Relaxed surfaces of Ni4LiCo3Si14 (R3)

Miller indices refer to the conventional cell with roughly a = 10.0 Å, c = 9.3 Å. A slab's termination, or an adsorbate's site, needn't be the most stable one. Unless it was free, the lattice is the bulk crystal's, which may come from another functional.

A (0001) slab (12 Co, 4 Li, 16 Ni and 56 Si atoms), relaxed in r2SCAN with the first 36 atoms held:
88
Lattice="10.046 0 0 5.023 8.7001 0 0 0 25.7539" pbc="T T F"
Si 5.023 2.9 10.846
Si 2.169 0.42 10.906
Si 8.598 1.669 10.906
Si 11.556 4.071 10.911
Si 7.793 5.357 10.911
Si 4.302 6.612 10.906
Si 10.789 7.973 10.911
Ni 0 0 11.658
Co 6.482 1.279 11.701
Co 2.89 2.447 11.701
Ni 9.368 3.741 11.668
Co 5.697 4.974 11.701
Ni 12.169 6.242 11.668
Ni 8.602 7.417 11.668
Si 4.305 0.764 12.415
Si 7.232 3.346 12.415
Si 3.532 4.59 12.415
Si 10.778 2.067 12.478
Si 10.046 5.8 12.515
Si 6.447 7.033 12.478
Si 12.913 8.3 12.478
Li 5.023 2.9 13.239
Si 0 0 13.95
Si 6.533 1.171 14.016
Si 2.77 2.457 14.016
Si 9.325 3.712 14.011
Si 5.766 5.072 14.016
Si 12.215 6.22 14.011
Si 8.598 7.469 14.011
Ni 4.345 0.841 14.772
Co 10.72 2.074 14.805
Ni 7.146 3.342 14.772
Ni 3.579 4.517 14.772
Ni 10.046 5.8 14.762
Co 6.482 7.08 14.805
Co 12.936 8.247 14.805
Li 0 0 6.642
Si 10.046 5.8 7.844
Si 4.323 0.811 7.944
Si 10.795 2.162 7.926
Si 7.182 3.339 7.944
Si 3.564 4.55 7.944
Si 6.521 6.971 7.926
Si 12.822 8.267 7.926
Ni 2.117 0.429 8.549
Ni 8.616 1.619 8.549
Ni 5.023 2.9 8.541
Ni 4.336 6.652 8.549
Co 11.496 4.17 8.637
Co 7.909 5.359 8.637
Co 10.732 7.871 8.637
Si 9.326 3.675 9.288
Si 12.246 6.239 9.288
Si 8.566 7.486 9.288
Si 0 0 9.376
Si 6.458 1.242 9.355
Si 2.87 2.486 9.355
Si 5.741 4.971 9.355
Li 10.046 5.8 10.193
Si 2.215 0.445 15.548
Si 8.553 1.696 15.548
Si 4.301 6.559 15.548
Si 11.466 4.126 15.604
Si 7.886 5.408 15.604
Si 10.786 7.867 15.604
Si 5.023 2.9 15.663
Li 0 0 16.322
Si 4.292 0.817 17.148
Si 7.192 3.308 17.148
Si 3.585 4.575 17.148
Si 10.046 5.8 17.131
Si 10.781 2.138 17.158
Si 6.507 6.995 17.158
Si 12.85 8.268 17.158
Ni 2.132 0.412 17.894
Ni 8.623 1.641 17.894
Ni 5.023 2.9 17.909
Co 11.506 4.16 17.864
Co 7.896 5.356 17.864
Ni 4.314 6.647 17.894
Co 10.736 7.885 17.864
Si 9.364 3.768 18.527
Si 12.147 6.225 18.527
Si 8.627 7.407 18.527
Si 6.45 1.21 18.564
Si 2.846 2.509 18.564
Si 5.773 4.981 18.564
Si 0 0 18.743

A (0001) slab (12 Co, 4 Li, 16 Ni and 56 Si atoms), relaxed in r2SCAN with the first 36 atoms held:
88
Lattice="10.046 0 0 5.023 8.7001 0 0 0 25.7666" pbc="T T F"
Ni 5.023 2.9 10.946
Ni 2.123 0.442 10.956
Ni 8.602 1.617 10.956
Co 11.505 4.18 10.99
Co 7.913 5.347 10.99
Ni 4.345 6.641 10.956
Co 10.72 7.874 10.99
Si 9.328 3.664 11.704
Si 12.255 6.246 11.704
Si 8.555 7.49 11.704
Si 0 0 11.804
Si 6.447 1.233 11.766
Si 2.867 2.5 11.766
Si 5.755 4.967 11.766
Li 10.046 5.8 12.528
Si 5.023 2.9 13.239
Si 2.169 0.42 13.299
Si 8.598 1.669 13.299
Si 11.556 4.071 13.305
Si 7.793 5.357 13.305
Si 4.302 6.612 13.299
Si 10.789 7.973 13.305
Ni 0 0 14.051
Co 6.482 1.279 14.094
Co 2.89 2.447 14.094
Ni 9.368 3.741 14.061
Co 5.697 4.974 14.094
Ni 12.169 6.242 14.061
Ni 8.602 7.417 14.061
Si 4.305 0.764 14.808
Si 7.232 3.346 14.808
Si 3.532 4.59 14.808
Si 10.778 2.067 14.871
Si 10.046 5.8 14.908
Si 6.447 7.033 14.871
Si 12.913 8.3 14.871
Si 0 0 7.105
Si 6.494 1.211 7.193
Si 2.825 2.471 7.193
Si 9.346 3.705 7.192
Si 5.751 5.018 7.193
Si 12.21 6.242 7.192
Si 8.581 7.454 7.192
Ni 10.046 5.8 7.813
Ni 4.332 0.833 7.851
Co 10.751 2.068 7.902
Ni 7.159 3.335 7.851
Ni 3.578 4.532 7.851
Co 6.462 7.055 7.902
Co 12.925 8.276 7.902
Si 2.198 0.429 8.565
Si 8.575 1.689 8.565
Si 5.023 2.9 8.602
Si 11.476 4.144 8.632
Si 7.897 5.39 8.632
Si 4.296 6.582 8.565
Si 10.765 7.866 8.632
Li 0 0 9.476
Si 10.046 5.8 10.103
Si 4.305 0.82 10.171
Si 10.798 2.182 10.169
Si 7.184 3.319 10.171
Si 3.58 4.562 10.171
Si 6.537 6.958 10.169
Si 12.803 8.26 10.169
Li 5.023 2.9 15.606
Si 0 0 16.369
Si 6.511 1.194 16.434
Si 2.802 2.464 16.434
Si 9.317 3.717 16.423
Si 5.756 5.042 16.434
Si 12.215 6.21 16.423
Si 8.606 7.473 16.423
Ni 4.334 0.845 17.163
Co 10.73 2.067 17.166
Ni 7.148 3.331 17.163
Ni 3.588 4.525 17.163
Ni 10.046 5.8 17.171
Co 6.471 7.074 17.166
Co 12.937 8.259 17.166
Si 2.162 0.435 17.769
Si 8.588 1.655 17.769
Si 11.468 4.114 17.82
Si 7.875 5.411 17.82
Si 4.318 6.61 17.769
Si 10.795 7.875 17.82
Si 5.023 2.9 18.015
Li 0 0 19.138

A (3-1-21) slab (12 Co, 4 Li, 16 Ni and 56 Si atoms), relaxed in r2SCAN with the first 36 atoms held:
88
Lattice="6.5786 0 0 3.2755 13.3016 0 0 0 25.7611" pbc="T T F"
Ni 3.293 5.694 10.935
Co 3.303 1.893 11.024
Ni 6.568 3.811 10.97
Ni 6.534 7.59 10.988
Co 3.259 9.452 10.972
Ni 6.59 11.427 10.996
Co 3.322 13.284 10.956
Si 4.483 0.02 11.713
Si 1.072 1.94 11.733
Si 7.676 9.487 11.737
Si 4.318 11.327 11.698
Si 4.373 3.785 11.759
Si 7.685 5.701 11.763
Si 4.361 7.612 11.853
Li 5.477 13.287 12.53
Si 3.298 5.718 13.231
Si 3.302 1.96 13.335
Si 6.603 3.781 13.31
Si 6.577 7.574 13.322
Si 3.291 9.467 13.297
Si 6.6 11.344 13.322
Si 9.783 13.298 13.301
Ni 4.384 11.392 14.035
Co 1.076 1.849 14.073
Ni 4.406 3.824 14.097
Co 7.717 5.681 14.056
Co 4.395 7.591 14.125
Ni 7.66 9.51 14.07
Ni 7.626 13.288 14.089
Si 5.492 1.884 14.838
Si 2.135 3.724 14.799
Si 5.575 5.719 14.814
Si 2.164 7.638 14.834
Si 5.465 9.483 14.86
Si 8.777 11.399 14.863
Si 2.177 0.009 14.953
Si 4.377 7.637 7.074
Si 4.379 0.014 7.169
Si 1.107 1.914 7.21
Si 4.352 3.792 7.21
Si 7.708 5.692 7.227
Si 7.668 9.473 7.236
Si 4.388 11.357 7.211
Ni 5.464 13.294 7.832
Ni 5.475 1.892 7.878
Co 2.18 3.767 7.904
Ni 5.483 5.704 7.861
Co 2.225 7.594 7.889
Co 5.482 9.498 7.924
Ni 8.751 11.431 7.858
Si 0.005 0.002 8.636
Si 6.58 3.786 8.608
Si 3.257 5.645 8.565
Si 6.633 7.605 8.562
Si 3.256 9.544 8.604
Si 6.57 11.403 8.622
Si 3.287 1.897 8.662
Li 4.378 7.598 9.474
Si 2.203 0.028 10.107
Si 5.485 1.874 10.196
Si 2.207 3.761 10.169
Si 5.509 5.632 10.176
Si 2.099 7.602 10.169
Si 5.49 9.576 10.196
Si 8.791 11.389 10.181
Li 3.295 5.681 15.584
Si 1.108 1.879 16.412
Si 7.611 5.686 16.432
Si 7.68 9.486 16.426
Si 4.395 11.399 16.359
Si 7.666 13.281 16.432
Si 4.411 3.755 16.473
Si 4.393 7.638 16.464
Co 2.173 7.563 17.133
Co 8.805 11.387 17.123
Ni 5.486 1.896 17.16
Ni 2.202 3.793 17.163
Ni 5.444 5.692 17.204
Ni 5.484 9.521 17.207
Co 5.476 13.275 17.201
Si 3.275 1.855 17.823
Si 6.601 7.599 17.811
Si 3.232 9.456 17.77
Si 6.65 11.415 17.788
Si 3.276 13.298 17.765
Si 6.593 3.79 17.861
Si 3.244 5.728 17.987
Li 4.39 11.377 19.105

A (3-1-24) slab (18 Co, 6 Li, 24 Ni and 84 Si atoms), relaxed in r2SCAN with the first 44 atoms held:
132
Lattice="6.5786 0 0 -2.1837 21.7051 0 0 0 23.6958" pbc="T T F"
Si 0.026 11.669 10.83
Si 4.409 0.794 10.891
Si 0.022 2.263 10.873
Co 4.441 3.088 10.909
Si 2.299 3.846 10.871
Li 0.017 4.662 10.905
Si 4.324 5.433 10.894
Ni 2.167 6.221 10.903
Si -0.007 7.086 10.88
Si 2.21 8.555 10.917
Co 0.028 9.358 10.899
Si 4.375 10.067 10.852
Co 4.379 12.407 10.941
Si 2.216 13.172 10.905
Si 4.411 14.732 10.924
Ni 2.201 15.505 10.881
Si 0.006 16.294 10.907
Si 2.236 17.846 10.909
Ni 0.039 18.632 10.865
Si 0.049 20.958 10.947
Ni -2.167 21.671 10.898
Si 4.346 19.334 10.965
Si -1.065 17.871 12.731
Ni 3.293 0.003 12.781
Si 1.097 0.792 12.807
Si 3.327 2.343 12.809
Ni 1.131 3.129 12.766
Si 1.141 5.456 12.847
Ni 5.504 6.169 12.799
Si 3.318 6.997 12.791
Si 5.509 8.466 12.773
Co 3.35 9.291 12.809
Si 1.208 10.049 12.771
Li -1.074 10.865 12.805
Si 3.232 11.636 12.794
Ni 1.075 12.424 12.803
Si -1.098 13.288 12.78
Si 1.118 14.757 12.817
Co -1.064 15.561 12.799
Si 3.283 16.269 12.752
Co 3.287 18.61 12.841
Si 1.125 19.374 12.805
Si 3.319 20.935 12.824
Si 5.438 3.832 12.865
Li 0.015 13.95 5.688
Si 4.27 19.313 6.989
Si 0.092 21.04 6.962
Si 4.316 0.732 7.081
Si 0.081 2.393 7.087
Ni 4.37 3.106 7.083
Si 2.103 3.821 7.085
Si 4.51 5.491 7.1
Ni 2.249 6.207 7.074
Si -0.054 6.914 7.109
Si 2.315 8.579 7.051
Ni 0.057 9.276 7.138
Si 4.378 10.059 7.102
Si 0.068 11.631 7.114
Si 2.238 13.137 7.089
Si 4.402 14.738 7.108
Ni 2.161 15.508 7.12
Si -0.058 16.31 7.084
Si 2.235 17.892 7.104
Co 6.561 0.022 7.156
Co 4.458 12.406 7.168
Co -0.018 18.648 7.161
Si 1.069 0.896 8.915
Si 5.462 3.868 8.907
Si 1.123 5.46 8.874
Si -1.089 17.775 8.932
Si 1.195 19.35 8.917
Si 3.22 20.956 8.922
Si 3.29 2.359 8.971
Si 3.321 6.966 8.951
Si 5.513 8.519 8.987
Ni 3.296 9.282 9.044
Si 1.128 10.075 8.98
Si 3.359 11.63 8.98
Ni 1.152 12.415 9.039
Si -1.098 13.155 9.004
Si 1.094 14.726 8.959
Si 3.294 16.319 8.951
Li -1.087 20.178 8.967
Ni 3.244 0.024 9.071
Co 1.107 3.156 9.088
Co 5.49 6.205 9.108
Ni -1.092 15.484 9.062
Co 3.34 18.61 9.082
Co 0.035 0.05 14.617
Ni 2.212 6.223 14.631
Ni 0.019 9.326 14.6
Ni 4.409 12.363 14.62
Co 2.265 15.499 14.63
Ni -0.021 18.617 14.633
Si 4.411 0.797 14.732
Si -0.025 2.344 14.725
Co 4.362 3.115 14.661
Si 2.223 13.203 14.739
Si 4.416 14.658 14.706
Si 0.122 16.242 14.713
Li 4.425 17.074 14.734
Si 2.14 17.839 14.734
Si 4.397 19.502 14.714
Si 2.205 3.882 14.759
Si 4.408 5.43 14.762
Si -0.002 6.995 14.762
Si 2.229 8.555 14.752
Si 4.338 10.018 14.808
Si 0.049 11.649 14.821
Si 0.038 20.97 14.753
Co 5.497 6.223 16.542
Co 3.353 0.009 16.557
Si 1.109 0.745 16.574
Si 3.331 2.339 16.594
Ni 1.073 3.103 16.59
Si 5.419 3.889 16.594
Si 1.159 5.492 16.613
Si 3.262 6.955 16.619
Si 5.531 8.583 16.615
Co 3.269 9.31 16.592
Si 1.037 10.004 16.623
Si 3.371 11.665 16.625
Ni 1.122 12.434 16.601
Si -1.172 13.144 16.626
Si 1.192 14.79 16.598
Ni -1.073 15.529 16.551
Ni 3.34 18.597 16.56
Si 1.083 19.38 16.581
Si 3.382 20.987 16.563
Si 3.194 16.193 16.711
Si -0.939 17.931 16.729
Li 5.506 1.565 18.058

A (41-50) slab (18 Co, 6 Li, 24 Ni and 84 Si atoms), relaxed in r2SCAN with the first 44 atoms held:
132
Lattice="9.3134 0 0 -3.1045 15.3456 0 0 0 23.7322" pbc="T T F"
Si 3.841 5.468 10.849
Si 5.441 7.733 10.827
Si 0.836 1.096 10.912
Ni 3.083 1.096 10.912
Si 5.375 1.096 10.912
Li 7.769 1.096 10.912
Ni -0.012 3.264 10.945
Si 2.331 3.305 10.914
Si 6.945 3.349 10.933
Si -0.773 5.474 10.896
Ni 6.197 5.521 10.917
Si 0.799 7.66 10.904
Co 3.126 7.703 10.944
Ni -0.012 9.849 10.875
Si 2.331 9.855 10.926
Co 6.231 12.015 10.922
Si 3.903 12.07 10.905
Si 5.441 14.146 10.903
Si 0.799 14.249 10.927
Co 3.126 14.262 10.87
Si 6.945 9.816 10.955
Si -0.768 12.101 11.007
Si 0.736 10.949 12.747
Si 2.337 13.213 12.726
Co 6.231 2.15 12.821
Si 3.903 2.205 12.804
Si 5.441 4.281 12.801
Si 0.799 4.384 12.825
Co 3.126 4.397 12.769
Ni -0.021 6.577 12.811
Si 2.271 6.577 12.811
Li 4.664 6.577 12.811
Si 7.045 6.577 12.811
Ni 6.197 8.745 12.844
Si -0.773 8.786 12.813
Si 3.841 8.83 12.832
Ni 3.093 11.002 12.815
Si 5.436 10.955 12.795
Si -2.306 13.141 12.803
Co 0.022 13.183 12.842
Si -0.773 15.335 12.824
Ni 6.197 15.329 12.773
Si 8.546 2.236 12.905
Si 3.841 15.297 12.853
Li 1.519 5.448 5.641
Si 6.869 9.768 6.988
Si -0.724 12.2 6.992
Si 0.756 1.065 7.096
Si 5.467 1.186 7.122
Si 6.964 3.218 7.111
Co 0.03 3.339 7.107
Si 2.354 3.281 7.098
Si 3.844 5.417 7.105
Si -0.758 5.519 7.148
Si 0.709 7.619 7.132
Si 5.461 7.727 7.125
Ni -0.025 9.878 7.137
Si 2.381 9.923 7.092
Si 3.874 11.978 7.1
Si 0.737 14.2 7.12
Ni 3.103 14.224 7.101
Si 5.492 14.323 7.097
Co 3.123 1.083 7.177
Ni 6.196 5.479 7.158
Ni 3.072 7.651 7.155
Co 6.22 12.06 7.178
Si 2.333 0.002 8.949
Si 8.547 2.268 8.875
Si 0.839 10.963 8.944
Si 3.842 15.34 8.9
Si 3.921 2.161 8.963
Si 0.766 4.373 8.964
Si 5.441 4.352 8.982
Si 2.312 6.577 9.032
Si 6.999 6.602 8.976
Si -0.777 8.663 8.956
Si 3.902 8.761 8.991
Li -1.55 10.958 8.987
Si 5.374 10.968 8.97
Si -2.386 13.216 8.974
Si 2.326 13.179 8.979
Ni 9.298 0.045 9.097
Co 6.23 2.203 9.116
Ni 3.103 4.355 9.05
Co 0.009 6.547 9.101
Co 6.233 8.794 9.053
Ni 3.084 10.966 9.092
Ni -0.016 13.132 9.101
Ni 3.103 1.127 14.642
Ni 6.185 5.483 14.612
Co 3.122 7.637 14.63
Co 0.02 9.87 14.609
Ni 6.204 12.057 14.633
Si 0.765 1.122 14.731
Si 5.442 1.078 14.72
Co 0.007 3.328 14.657
Si 2.307 3.313 14.703
Si 7.002 3.293 14.718
Si 0.793 7.685 14.744
Li 1.574 12.05 14.743
Ni 3.102 14.209 14.673
Si 3.819 5.435 14.802
Si -0.795 5.469 14.757
Si 2.335 9.756 14.777
Si 7.008 9.849 14.782
Si 3.965 12.049 14.798
Si -0.823 12.055 14.753
Si 0.742 14.304 14.763
Si 5.462 14.277 14.757
Si 5.431 7.73 14.855
Co 0.047 0.029 16.542
Ni 6.196 2.195 16.546
Si 3.848 2.133 16.613
Si 8.557 2.222 16.572
Si 0.712 4.341 16.617
Ni 3.056 4.345 16.629
Si 5.457 4.448 16.604
Si 6.901 6.525 16.622
Ni -0.037 6.584 16.575
Si 2.341 6.64 16.609
Si 3.815 8.663 16.636
Si -0.762 8.834 16.585
Co 6.197 8.805 16.614
Ni 3.101 10.96 16.604
Si -2.31 13.121 16.623
Co 0.064 13.123 16.552
Si -0.74 15.337 16.605
Si 3.907 15.316 16.611
Si 0.664 10.814 16.701
Si 5.534 11.051 16.658
Si 2.426 13.305 16.757
Li 1.522 2.143 18.069
